Relaxed structures from a DFT study of an N vacancy near the interface of SiO2 on Si3N4

They can include metastable forms and reference structures, such as a clean host or a free molecule. Learned potentials proposed many of the starting structures, and made any amorphous part.

A periodic cell (H11N80O75Si97, charge -1), relaxed in HSE06:
263
Lattice="11.3 0 0 0 11.3 0 0.0291 0.0511 25.4063" pbc="T T T"
O 6.241 10.194 0.124
N 1.709 6.485 0.25
Si 6.8 8.674 0.249
O 8.889 5.972 0.321
Si 3.147 9.775 0.275
O 10.4 10.655 0.307
N 10.646 7.908 0.375
Si 9.525 2.283 0.672
O 4.934 5.977 0.79
N 4.118 8.419 0.818
N 1.587 9.338 0.778
O 10.984 2.97 0.869
Si 1.066 2.072 1.039
N 3.711 11.205 1.032
Si 6.048 4.837 1.066
Si 5.433 10.974 1.249
N 8.198 3.139 1.269
Si 3.374 3.903 1.379
Si 9.931 6.657 1.358
N 6.179 1.106 1.587
O 2.457 2.6 1.658
N 4.998 3.581 1.728
N 9.171 0.918 1.83
N 6.543 8.024 1.841
N 11.102 5.502 1.862
Si 1.421 6.162 1.875
Si 10.536 11.182 1.873
Si 7.684 1.647 2.069
N 0.576 0.953 2.201
N 2.618 5.049 2.378
N 7.037 5.325 2.405
Si 4.953 8.492 2.394
Si 1.218 9.214 2.491
Si 5.435 2.222 2.7
Si 7.949 3.93 2.795
N 10.909 9.817 2.811
N 5.127 10.144 2.773
Si 3.673 11.108 2.831
Si 7.329 6.96 2.934
N 9.071 7.152 2.853
N 1.382 7.556 2.851
H 10.201 9.104 2.939
Si 10.875 4.622 3.327
N 6.984 2.589 3.406
N 2.292 10.255 3.394
N 4.216 1.365 3.601
H 3.413 7.202 3.619
N 0.805 3.495 3.697
N 9.419 3.81 3.672
Si 0.638 1.78 3.804
N 4.332 7.604 3.76
Si 2.225 4.457 3.937
H 9.642 1.796 4.114
N 10.434 1.294 4.478
N 11.05 5.918 4.463
Si 9.613 6.715 4.475
Si 1.055 7.189 4.646
N 6.775 7.386 4.577
N 1.899 1.232 4.852
N 2.251 5.895 4.858
N 3.284 3.681 5.032
Si 1.876 10.799 4.983
Si 3.434 2.009 5.063
N 8.371 5.528 5.065
H 7.434 2.458 5.195
Si 5.208 7.231 5.191
Si 9.047 4.022 5.407
N 0.375 10.432 5.665
Si 10.322 0.282 5.793
N 9.233 7.733 5.836
N 8.112 2.688 5.932
Si 7.758 6.825 5.896
N 3.258 10.367 5.929
Si 3.208 5.154 6.013
N 4.824 5.731 6.092
H 10.845 5.043 6.318
N 8.975 10.616 6.284
H 5.671 10.819 6.274
N 4.197 1.68 6.617
N 10.19 4.327 6.616
N 5.123 8.331 6.632
Si 3.541 8.897 6.695
Si 4.402 11.306 6.804
Si 9.334 9.013 6.912
N 2.273 8.161 7.304
N 10.757 0.785 7.351
Si 5.822 5.25 7.443
N 7.005 6.546 7.392
Si 0.405 10.546 7.364
Si 7.538 2.472 7.523
N 2.413 5.264 7.54
N 6.133 3.524 7.614
Si 8.04 10.852 7.741
N 7.729 9.125 7.786
N 6.863 0.843 7.886
Si 6.357 8.107 7.913
N 10.797 9.201 7.969
N 1.683 0.142 8.102
Si 4.721 2.587 8.076
N 0.661 3.13 8.221
Si 10.33 3.793 8.199
Si 2.363 6.842 8.32
Si 0.599 1.451 8.378
N 9.002 2.702 8.485
N 4.28 10.829 8.525
Si 2.012 4.052 8.663
N 3.317 3.065 8.913
N 5.118 5.415 8.978
Si 5.716 0.33 9.163
N 0.872 6.931 9.21
N 8.919 11.135 9.184
Si 0.374 8.557 9.294
Si 2.675 10.925 9.366
Si 9.482 1.425 9.549
N 5.564 8.082 9.498
N 10.326 4.867 9.552
Si 4.34 6.787 9.592
N 5.148 1.81 9.664
H 5.635 4.888 9.671
N 1.838 9.495 9.876
N 11.17 1.235 9.953
H 9.436 4.921 10.024
N 1.765 4.713 10.261
Si 0.341 5.688 10.287
N 6.479 10.609 10.273
Si 3.634 2.242 10.413
N 2.495 0.927 10.628
Si 8.074 11.161 10.654
Si 5.884 9.095 10.85
N 11.007 8.679 10.899
N 8.507 1.551 10.954
H 8.895 7.062 11.007
N 4.015 6.321 11.222
Si 0.735 0.801 11.344
Si 2.978 4.912 11.454
Si 1.285 9.162 11.468
N 3.732 3.369 11.772
Si 10.062 7.541 11.762
N 11.197 6.208 11.906
O 7.093 8.707 11.903
N 4.525 9.101 11.966
N 8.741 10.725 12.203
N 1.049 10.636 12.271
Si 3.839 7.555 12.393
N 2.113 7.938 12.416
Si 9.146 1.128 12.458
N 10.855 1.53 12.579
O 2.242 5.328 12.857
O 5.664 4.672 13.02
Si 1.199 6.564 12.973
Si 7.493 9.892 12.982
N 6.145 11.017 13.036
Si 4.588 3.462 13.303
N 9.656 8.155 13.316
Si 4.672 10.199 13.335
H 10.197 8.989 13.514
O 3.345 11.11 13.535
O 8.109 1.598 13.646
O 5.476 2.184 13.655
N 4.71 7.004 13.845
Si 1.784 10.723 13.795
O 7.508 6.706 13.904
Si 6.591 1.092 13.957
Si 6.062 5.915 13.972
Si 0.162 1.83 14.123
O 1.208 3.048 14.22
Si 8.462 7.905 14.513
O 0.989 0.53 14.624
O 0.898 6.868 14.551
N 7.619 9.402 14.638
O 3.642 3.674 14.651
O 1.618 9.401 14.675
N 4.903 9.521 14.925
O 10.283 2.086 15.177
Si 4.571 7.901 15.307
Si 2.271 3.262 15.436
O 6.27 5.149 15.394
O 6.494 0.488 15.472
Si 1.59 8.013 15.478
Si 6.352 10.157 15.632
O 3.1 7.627 15.902
O 9.137 7.734 15.968
O 2.435 1.856 16.276
O 5.693 7.402 16.392
O 1.569 4.355 16.462
Si 10.257 1.971 16.778
O 10.548 5.801 16.837
Si 6.383 5.972 16.772
O 0.829 8.258 16.872
O 8.759 1.57 17.153
O 6.206 9.955 17.247
O 0.093 0.955 17.289
Si 9.342 6.785 17.255
Si 1.699 0.887 17.396
Si 0.242 4.655 17.39
O 7.873 6.09 17.394
O 10.598 3.364 17.473
O 1.978 10.571 17.507
O 5.495 5.154 17.8
Si 1.214 9.251 18.103
O 4.688 2.81 18.395
Si 7.986 1.803 18.54
O 7.282 3.26 18.608
Si 5.856 10.78 18.603
O 4.402 0.178 18.733
O 6.853 0.713 18.695
O 9.699 7.512 18.67
O 11.091 9.706 18.735
O 2.272 1.564 18.754
Si 5.809 3.918 18.773
O 0.596 5.056 18.897
Si 3.84 1.646 19.139
O 2.081 8.382 19.183
Si 9.983 8.852 19.557
O 9.063 1.51 19.695
O 8.552 9.559 19.779
O 6.033 9.857 19.925
O 5.738 4.618 20.219
O 3.799 6.532 20.207
Si 0.724 4.956 20.502
Si 2.481 7.458 20.473
O 3.929 2.104 20.683
O 1.832 3.801 20.724
O 1.284 6.434 20.912
Si 7.361 9.85 20.856
Si 4.808 5.608 21.099
O 10.605 8.767 21.059
Si 8.963 1.008 21.23
O 10.63 4.547 21.276
Si 3.117 3.226 21.518
O 7.665 11.338 21.475
O 10.237 0.089 21.584
O 2.85 8.463 21.694
O 8.927 2.425 22.012
O 3.975 4.524 21.977
O 5.726 6.577 21.974
O 7.223 8.735 22.015
Si 10.828 9.99 22.137
O 1.107 10.298 22.34
Si 9.997 3.572 22.456
O 2.617 2.423 22.799
Si 6.742 7.436 22.884
Si 2.159 9.221 22.937
O 11.235 2.701 22.994
O 8.01 6.496 23.244
O 10.083 9.525 23.483
Si 1.37 2.941 23.66
O 9.257 4.357 23.665
O 1.455 4.615 23.665
O 1.213 8.175 23.731
O 3.646 6.569 23.985
O 3.203 9.832 24.022
Si 8.243 5.385 24.414
N 6.049 7.827 24.397
Si 2.496 5.526 24.537
H 9.399 1.84 24.713
O 1.446 1.904 24.895
O 6.829 4.789 24.99
Si 4.634 7.213 25.141
Si 9.89 9.322 25.076
O 3.272 4.287 25.224
Si 1.007 8.021 25.329
O 8.368 8.935 25.333

A periodic cell (H11N80O75Si97, charge -1), relaxed in HSE06:
263
Lattice="11.3 0 0 0 11.3 0 0.0291 0.0511 25.4063" pbc="T T T"
O 6.252 10.146 0.136
O 8.909 5.927 0.327
N 1.737 6.44 0.277
Si 6.819 8.628 0.255
Si 3.167 9.727 0.3
O 10.438 10.587 0.321
N 10.668 7.851 0.385
Si 9.56 2.218 0.682
O 4.95 5.926 0.792
N 4.142 8.371 0.825
N 1.617 9.28 0.823
O 11.021 2.895 0.903
Si 1.105 1.995 1.042
Si 6.068 4.79 1.072
N 3.723 11.149 1.072
N 8.233 3.077 1.273
Si 5.451 10.92 1.272
Si 3.404 3.836 1.363
Si 9.956 6.598 1.367
N 6.207 1.049 1.597
O 2.5 2.526 1.648
N 5.025 3.523 1.727
N 9.204 0.854 1.83
N 6.569 7.97 1.839
N 11.125 5.434 1.879
Si 1.444 6.099 1.899
Si 10.573 11.116 1.888
Si 7.716 1.586 2.077
N 0.64 0.86 2.2
N 2.637 4.967 2.366
N 7.062 5.274 2.407
Si 4.981 8.437 2.4
Si 1.254 9.15 2.534
Si 5.459 2.163 2.708
Si 7.97 3.876 2.79
N 9.099 7.104 2.85
N 10.943 9.757 2.838
N 5.159 10.086 2.791
Si 7.352 6.914 2.942
N 1.387 7.489 2.893
Si 3.696 11.037 2.872
H 10.235 9.043 2.96
Si 10.907 4.54 3.342
N 7.01 2.537 3.407
N 2.35 10.145 3.484
N 4.245 1.299 3.62
H 3.445 7.142 3.623
N 0.841 3.399 3.71
N 9.432 3.757 3.685
Si 0.705 1.667 3.817
N 4.361 7.552 3.751
Si 2.267 4.352 3.921
H 9.734 1.876 4.086
N 10.456 1.259 4.429
N 11.066 5.847 4.477
Si 9.634 6.669 4.467
N 6.798 7.375 4.575
Si 1.082 7.074 4.675
N 2.292 5.809 4.806
N 1.949 1.088 4.893
N 3.318 3.588 5.044
N 8.382 5.509 5.041
Si 3.461 1.906 5.098
Si 1.887 10.626 5.093
H 7.429 2.421 5.187
Si 5.227 7.249 5.203
Si 9.027 3.997 5.408
N 0.315 10.425 5.683
Si 10.29 0.309 5.775
N 9.265 7.72 5.814
N 8.084 2.671 5.937
Si 7.782 6.804 5.886
Si 3.257 5.1 5.967
N 4.856 5.696 6.043
H 10.836 5.003 6.294
N 3.037 10.028 6.284
H 5.518 10.691 6.335
N 8.949 10.652 6.27
N 10.161 4.316 6.614
N 4.14 1.52 6.662
N 5.162 8.281 6.664
Si 9.348 9.041 6.851
Si 4.249 11.103 6.927
Si 3.47 8.46 7.023
N 10.732 0.867 7.32
Si 5.81 5.245 7.422
N 2.35 5.254 7.444
N 7.055 6.495 7.39
Si 0.373 10.656 7.375
Si 7.486 2.465 7.523
N 6.064 3.505 7.599
Si 8.034 10.858 7.748
N 7.789 9.119 7.764
N 6.831 0.83 7.896
Si 2.036 6.9 7.851
Si 6.443 8.079 7.903
N 10.798 9.28 7.937
Si 4.67 2.528 8.047
N 1.652 0.243 8.123
N 0.616 3.198 8.242
Si 10.273 3.829 8.208
Si 0.553 1.53 8.383
N 8.943 2.741 8.491
Si 1.99 4.101 8.635
N 3.35 7.71 8.617
N 4.237 10.821 8.668
N 3.286 3.097 8.877
N 5.027 5.483 8.913
N 0.696 7.003 8.98
Si 5.689 0.347 9.2
N 8.916 11.177 9.19
Si 0.272 8.63 9.297
Si 2.616 10.991 9.406
Si 9.441 1.483 9.557
H 5.393 4.849 9.611
N 10.278 4.903 9.552
Si 4.496 6.94 9.588
N 5.822 8.06 9.553
N 5.108 1.836 9.668
N 1.701 9.595 9.856
N 11.125 1.304 9.956
H 9.397 4.986 10.035
N 1.756 4.838 10.19
Si 0.309 5.772 10.192
N 6.5 10.656 10.302
Si 3.598 2.295 10.398
N 2.444 0.999 10.657
Si 8.085 11.207 10.671
N 10.939 8.701 10.899
Si 5.967 9.129 10.87
N 8.478 1.603 10.965
N 3.998 6.416 11.147
H 8.838 7.053 11.053
Si 0.692 0.868 11.345
Si 2.974 5.002 11.381
Si 1.218 9.221 11.452
N 3.708 3.452 11.724
N 11.209 6.266 11.838
Si 10.018 7.551 11.772
N 4.561 9.14 11.936
O 7.144 8.767 11.958
N 8.759 10.795 12.23
N 0.994 10.688 12.265
Si 3.827 7.621 12.352
N 2.097 8.012 12.376
Si 9.126 1.205 12.472
N 10.835 1.606 12.581
O 2.258 5.406 12.798
Si 1.198 6.623 12.923
O 5.636 4.728 12.987
Si 7.516 9.969 13.017
N 6.149 11.069 13.043
Si 4.553 3.523 13.269
N 9.652 8.162 13.335
Si 4.682 10.232 13.314
O 3.33 11.11 13.497
O 5.434 2.234 13.618
H 10.238 8.961 13.553
O 8.075 1.676 13.65
N 4.685 7.052 13.813
Si 1.765 10.758 13.771
O 7.477 6.762 13.917
Si 6.559 1.159 13.955
Si 6.035 5.962 13.953
Si 0.151 1.88 14.125
O 1.168 3.12 14.243
O 0.895 6.907 14.506
Si 8.445 7.949 14.527
O 1.012 0.594 14.6
O 3.612 3.72 14.624
O 1.568 9.445 14.661
N 7.634 9.466 14.664
N 4.909 9.558 14.909
O 10.261 2.081 15.179
Si 4.56 7.94 15.283
Si 2.257 3.306 15.439
O 6.235 5.174 15.365
O 6.459 0.549 15.472
Si 1.571 8.049 15.453
Si 6.344 10.212 15.632
O 3.085 7.678 15.871
O 9.128 7.766 15.977
O 2.427 1.894 16.273
O 5.667 7.417 16.375
O 1.574 4.396 16.48
Si 6.363 5.987 16.749
Si 10.252 1.976 16.78
O 10.535 5.815 16.831
O 0.824 8.271 16.859
O 8.76 1.567 17.17
Si 9.327 6.798 17.249
O 6.201 9.987 17.243
O 0.096 0.965 17.284
Si 1.701 0.904 17.388
Si 0.232 4.675 17.392
O 7.856 6.104 17.367
O 10.598 3.376 17.459
O 1.975 10.583 17.499
O 5.496 5.15 17.781
Si 1.214 9.259 18.096
O 4.699 2.806 18.382
Si 7.989 1.803 18.558
O 7.291 3.264 18.616
Si 5.857 10.785 18.615
O 4.4 0.176 18.744
O 6.849 0.721 18.72
O 2.278 1.573 18.747
O 9.688 7.512 18.67
O 11.089 9.706 18.73
Si 5.814 3.92 18.761
O 0.571 5.065 18.904
Si 3.846 1.651 19.134
O 2.076 8.387 19.181
Si 9.986 8.849 19.556
O 9.067 1.497 19.71
O 8.558 9.558 19.786
O 6.038 9.847 19.926
O 5.73 4.621 20.204
O 3.797 6.539 20.203
Si 0.72 4.955 20.506
Si 2.477 7.461 20.473
O 3.937 2.114 20.674
O 1.832 3.801 20.718
O 1.284 6.432 20.914
Si 7.364 9.835 20.864
Si 4.805 5.609 21.092
O 10.615 8.754 21.055
Si 8.966 0.987 21.244
O 10.635 4.533 21.287
Si 3.118 3.227 21.513
O 7.664 11.322 21.488
O 10.236 0.064 21.603
O 2.848 8.455 21.702
O 8.934 2.405 22.024
O 3.972 4.527 21.971
O 5.732 6.567 21.968
O 7.234 8.712 22.017
Si 10.831 9.963 22.149
O 1.107 10.274 22.369
Si 10.011 3.548 22.462
O 2.628 2.413 22.79
Si 6.756 7.407 22.884
O 11.249 2.673 22.991
Si 2.165 9.199 22.96
O 8.018 6.457 23.244
O 10.092 9.476 23.49
Si 1.382 2.911 23.665
O 9.278 4.326 23.676
O 1.458 4.585 23.686
O 1.235 8.144 23.761
O 3.658 6.531 23.995
O 3.209 9.807 24.047
Si 8.257 5.349 24.418
N 6.065 7.786 24.4
Si 2.514 5.485 24.552
H 9.447 1.79 24.715
O 1.464 1.858 24.886
O 6.85 4.743 24.997
Si 4.654 7.168 25.147
Si 9.912 9.265 25.084
O 3.298 4.234 25.211
O 8.387 8.89 25.338
Si 1.032 7.976 25.358

A periodic cell (H11N80O75Si97, charge -2, net moment 1 μB), relaxed in HSE06:
263
Lattice="11.3 0 0 0 11.3 0 0.0291 0.0511 25.4063" pbc="T T T"
Si 1.03 7.917 0.015
O 6.299 10.106 0.092
Si 6.865 8.589 0.222
O 9.005 5.887 0.345
Si 3.209 9.675 0.323
O 10.51 10.548 0.318
N 1.778 6.463 0.392
N 10.7 7.841 0.436
Si 9.64 2.217 0.692
O 5.01 5.884 0.761
N 4.205 8.327 0.798
O 11.084 2.927 0.926
N 1.682 9.214 0.928
Si 1.159 2.01 1.059
Si 6.133 4.759 1.072
N 3.777 11.098 1.057
Si 5.514 10.886 1.238
N 8.308 3.063 1.276
Si 3.462 3.848 1.381
Si 10.004 6.582 1.421
N 6.274 1.021 1.538
O 2.549 2.54 1.674
N 5.085 3.489 1.693
N 9.268 0.831 1.805
N 6.65 7.914 1.795
Si 10.637 11.095 1.885
Si 7.774 1.56 2.048
N 11.194 5.48 1.999
Si 1.508 6.137 2.036
N 0.681 0.858 2.191
N 2.702 4.99 2.376
N 7.122 5.242 2.41
Si 5.067 8.379 2.355
Si 1.315 9.124 2.645
Si 5.512 2.118 2.671
N 5.243 10.021 2.742
Si 8.03 3.845 2.801
Si 7.407 6.882 2.95
N 9.154 7.074 2.898
N 10.995 9.741 2.858
Si 3.778 10.953 2.85
H 10.273 9.049 3.016
N 1.48 7.488 3.197
N 7.064 2.491 3.379
N 4.331 1.173 3.531
Si 10.966 4.569 3.452
N 2.418 10.136 3.517
H 3.483 7.162 3.554
N 0.884 3.408 3.733
N 9.471 3.798 3.738
N 4.439 7.473 3.661
Si 0.71 1.681 3.81
Si 2.395 4.273 3.895
H 9.737 1.859 4.119
N 10.469 1.234 4.421
Si 9.661 6.679 4.546
N 6.843 7.356 4.544
N 11.132 5.899 4.624
N 3.592 3.476 4.714
N 1.972 1.121 4.834
Si 3.542 1.836 4.938
N 2.435 5.575 4.942
Si 1.306 6.793 4.961
N 8.441 5.529 5.13
Si 5.252 7.189 5.148
Si 1.936 10.711 5.099
H 7.388 2.432 5.25
Si 9.022 3.985 5.469
N 0.366 10.396 5.671
Si 10.291 0.293 5.785
N 9.277 7.777 5.839
Si 7.789 6.841 5.916
N 8.054 2.681 5.984
N 4.938 5.686 5.981
Si 3.475 4.726 6.116
N 3.123 10.176 6.248
H 10.92 4.875 6.322
N 8.924 10.681 6.301
N 4.176 1.567 6.514
N 5.261 8.33 6.541
H 5.559 10.699 6.528
N 10.213 4.221 6.629
Si 3.575 8.543 6.657
Si 9.314 9.084 6.912
Si 4.296 11.236 7.025
N 10.768 0.852 7.297
Si 5.83 5.294 7.408
N 7.068 6.561 7.425
Si 0.392 10.646 7.375
Si 4.38 3.039 7.488
N 2.253 5.158 7.458
Si 7.441 2.498 7.598
Si 1.714 6.746 7.644
N 6.096 3.577 7.676
N 7.77 9.158 7.81
Si 7.968 10.913 7.802
Si 6.404 8.141 7.871
N 10.821 9.274 7.939
N 6.792 0.912 8.01
N 3.094 7.712 8.102
N 1.64 0.211 8.161
Si 10.296 3.769 8.239
N 0.627 3.139 8.306
Si 0.538 1.486 8.43
N 8.947 2.723 8.512
Si 2.025 4.016 8.699
N 4.892 5.596 8.796
N 4.205 11.058 8.753
N 3.374 3.007 8.928
N 0.628 6.979 8.998
N 8.929 11.17 9.195
Si 4.219 7.05 9.335
Si 0.301 8.63 9.311
Si 5.641 0.552 9.408
N 5.546 8.181 9.416
Si 2.605 11.052 9.479
Si 9.407 1.479 9.594
N 10.248 4.863 9.559
H 5.185 5 9.558
N 1.747 9.575 9.894
N 11.076 1.273 9.98
H 9.332 5.015 9.954
N 1.685 4.778 10.223
Si 0.265 5.735 10.198
N 6.519 10.607 10.23
N 5.233 1.732 10.444
Si 3.694 2.28 10.5
N 2.363 1.05 10.706
Si 8.063 11.171 10.659
Si 5.856 9.163 10.796
N 10.927 8.728 10.889
N 8.439 1.571 10.983
N 3.782 6.545 10.959
H 8.823 7.086 10.99
Si 0.667 0.904 11.365
Si 2.9 5.041 11.376
Si 1.183 9.263 11.475
Si 9.994 7.574 11.734
N 3.618 3.528 11.777
N 11.173 6.282 11.831
O 7.008 8.737 11.917
N 4.457 9.205 11.881
N 8.704 10.753 12.233
Si 3.748 7.669 12.264
N 0.919 10.711 12.295
N 2.036 8.075 12.438
Si 9.077 1.17 12.482
N 10.775 1.622 12.601
O 2.243 5.497 12.811
O 5.635 4.746 12.92
Si 1.141 6.67 12.931
Si 7.414 9.946 12.966
N 6.081 11.077 13.029
Si 4.531 3.558 13.249
N 9.621 8.192 13.291
Si 4.6 10.267 13.275
H 10.119 9.064 13.435
O 3.253 11.135 13.53
O 8.043 1.641 13.674
O 5.403 2.282 13.683
N 4.676 7.072 13.702
Si 1.688 10.779 13.797
Si 6.504 1.164 13.938
Si 6.026 5.982 13.873
O 7.481 6.756 13.873
Si 0.114 1.92 14.122
O 1.181 3.123 14.203
O 0.796 6.927 14.512
Si 8.423 7.961 14.482
O 0.935 0.617 14.632
O 3.605 3.785 14.635
N 7.565 9.444 14.624
O 1.479 9.484 14.718
N 4.842 9.559 14.868
O 10.263 2.204 15.207
Si 4.515 7.93 15.188
O 6.207 5.191 15.295
Si 2.252 3.325 15.41
Si 1.522 8.053 15.436
O 6.405 0.534 15.458
Si 6.282 10.199 15.588
O 3.043 7.642 15.77
O 9.12 7.771 15.933
O 2.427 1.91 16.254
O 5.602 7.41 16.311
O 1.523 4.385 16.464
Si 6.319 5.992 16.68
Si 10.254 2.002 16.795
O 10.48 5.79 16.829
O 0.849 8.237 16.892
O 8.769 1.546 17.164
Si 9.288 6.806 17.208
O 6.157 9.967 17.212
O 0.095 0.976 17.274
O 7.805 6.135 17.323
Si 1.701 0.913 17.357
Si 0.204 4.676 17.394
O 1.973 10.589 17.489
O 10.584 3.37 17.553
O 5.48 5.121 17.714
Si 1.23 9.261 18.095
O 4.697 2.791 18.376
Si 7.984 1.781 18.54
O 7.288 3.244 18.583
O 9.657 7.522 18.632
Si 5.847 10.764 18.587
O 6.848 0.694 18.698
O 2.277 1.569 18.728
Si 5.815 3.913 18.711
O 11.101 9.701 18.73
O 4.396 0.162 18.753
O 0.585 5.109 18.891
Si 3.84 1.639 19.125
O 2.098 8.417 19.206
Si 9.981 8.844 19.528
O 9.051 1.486 19.709
O 8.566 9.579 19.762
O 6.044 9.83 19.908
O 5.75 4.634 20.147
O 3.83 6.563 20.193
Si 0.737 4.964 20.487
Si 2.5 7.467 20.477
O 3.924 2.102 20.669
O 1.845 3.808 20.705
Si 7.372 9.828 20.842
O 1.31 6.433 20.915
O 10.596 8.726 21.036
Si 4.84 5.611 21.056
Si 8.974 0.97 21.239
O 10.655 4.529 21.271
Si 3.133 3.24 21.499
O 7.667 11.309 21.487
O 10.238 11.335 21.599
O 2.867 8.424 21.738
O 4.003 4.535 21.931
O 5.793 6.531 21.947
O 8.977 2.385 22.028
O 7.27 8.689 21.987
Si 10.832 9.928 22.134
O 1.11 10.223 22.359
Si 10.053 3.536 22.452
O 2.665 2.472 22.812
Si 6.811 7.381 22.862
O 11.304 2.677 22.976
Si 2.166 9.166 22.985
O 8.084 6.454 23.254
O 10.126 9.436 23.489
Si 1.413 2.943 23.691
O 9.333 4.317 23.669
O 1.441 4.619 23.755
O 1.249 8.124 23.82
O 3.645 6.52 24.017
O 3.193 9.791 24.073
Si 8.331 5.341 24.43
N 6.102 7.751 24.367
Si 2.508 5.499 24.63
H 9.554 1.798 24.718
O 1.503 1.875 24.898
O 6.927 4.73 24.998
Si 4.702 7.129 25.126
Si 9.955 9.237 25.086
O 3.308 4.231 25.228
O 8.429 8.86 25.299
